Relaxed point defects in CsAgSiTe3 (C2/m)

Each is one defect in a periodic cell, named by the atoms that it adds and removes. Nearby atoms may have rearranged, and its site needn't be the most stable one. Unless it was free, the lattice is the bulk crystal's, which may come from another functional.

One Ag vacancy (Ag7Cs8Si8Te24, charge -1), relaxed in r2SCAN+rVV10:
47
Lattice="12.397 0 -0.0004 -5.6551 -9.4562 7.7202 5.6551 -9.4562 -7.7202" pbc="T T T"
Te 13.368 -9.542 -6.507
Te 7.151 -9.357 -6.501
Cs 7.475 -12.245 -3.934
Cs 13.677 -6.651 -3.881
Cs 7.489 -6.516 -3.865
Cs 13.64 -12.385 -3.653
Te 1.328 -15.876 -1.695
Te 7.426 -3.059 -1.689
Te 7.498 -15.961 -1.617
Te 4.497 -12.396 -1.648
Te 4.366 -6.403 -1.622
Te 10.611 -6.388 -1.645
Te 1.297 -2.933 -1.635
Te 10.485 -12.636 -1.55
Te 7.745 -9.397 -1.281
Te 1.656 -9.478 -1.137
Ag 3.203 -14.607 -0.125
Si 9.197 -11.143 -0.081
Si 9.287 -7.795 -0.052
Si 6.198 -17.353 -0.006
Si 0.011 -17.114 -0.002
Ag 6.18 -13.894 -0.008
Si 3.131 -7.796 0.048
Ag 6.214 -5.131 0.012
Ag 0.024 -5.026 0.007
Ag 3.074 -4.302 0.006
Ag 9.278 -4.302 -0.018
Si 6.185 -1.702 -0.004
Si 12.388 -1.546 0.003
Ag 9.214 -14.614 0.128
Si 3.176 -11.143 0.075
Te 10.748 -9.495 1.119
Te 4.648 -9.409 1.282
Te 1.869 -12.643 1.52
Te 4.907 -15.973 1.622
Te 7.876 -12.409 1.633
Te 8.056 -6.417 1.634
Te 11.072 -2.95 1.62
Te 11.112 -15.851 1.69
Te 1.813 -6.403 1.657
Te 4.94 -3.065 1.672
Cs -1.278 -12.38 3.659
Cs 4.883 -12.256 3.918
Cs -1.24 -6.652 3.863
Cs 4.943 -6.526 3.869
Te -0.987 -9.538 6.498
Te 5.241 -9.352 6.514

One Ag vacancy (Ag7Cs8Si8Te24, atomic moments summing to 0.6 μB), relaxed in r2SCAN+rVV10:
47
Lattice="12.397 0 -0.0004 -5.6551 -9.4562 7.7202 5.6551 -9.4562 -7.7202" pbc="T T T"
Te 13.387 -9.552 -6.532
Te 7.144 -9.323 -6.512
Cs 7.49 -12.229 -3.945
Cs 13.662 -6.673 -3.873
Cs 7.487 -6.527 -3.838
Cs 13.646 -12.335 -3.693
Te 1.261 -15.761 -1.653
Te 4.513 -12.408 -1.652
Te 7.44 -3.068 -1.691
Te 7.479 -15.959 -1.613
Te 4.332 -6.397 -1.621
Te 10.603 -6.367 -1.64
Te 1.3 -2.915 -1.638
Te 10.492 -12.647 -1.542
Te 7.739 -9.402 -1.272
Te 1.642 -9.5 -1.104
Ag 3.249 -14.626 -0.154
Si 9.198 -11.145 -0.085
Si 9.291 -7.801 -0.056
Si 6.196 -17.371 -0.005
Si -0.01 -17.092 0.016
Ag 6.189 -13.893 0.009
Ag 6.228 -5.161 -0.028
Ag 0.036 -5.029 -0.001
Ag 3.051 -4.295 0.015
Ag 9.283 -4.309 -0.002
Si 6.19 -1.725 -0.001
Si 12.392 -1.533 -0.004
Ag 9.2 -14.61 0.114
Si 3.195 -11.149 0.07
Si 3.119 -7.8 0.058
Te 10.76 -9.502 1.103
Te 4.654 -9.419 1.276
Te 1.911 -12.702 1.495
Te 4.909 -15.991 1.623
Te 7.886 -12.419 1.637
Te 8.054 -6.424 1.631
Te 11.09 -2.946 1.609
Te 11.1 -15.815 1.694
Te 1.803 -6.406 1.662
Te 4.962 -3.112 1.664
Cs -1.275 -12.353 3.684
Cs 4.916 -6.515 3.845
Cs 4.898 -12.243 3.932
Cs -1.261 -6.683 3.862
Te -1.007 -9.556 6.532
Te 5.247 -9.322 6.511
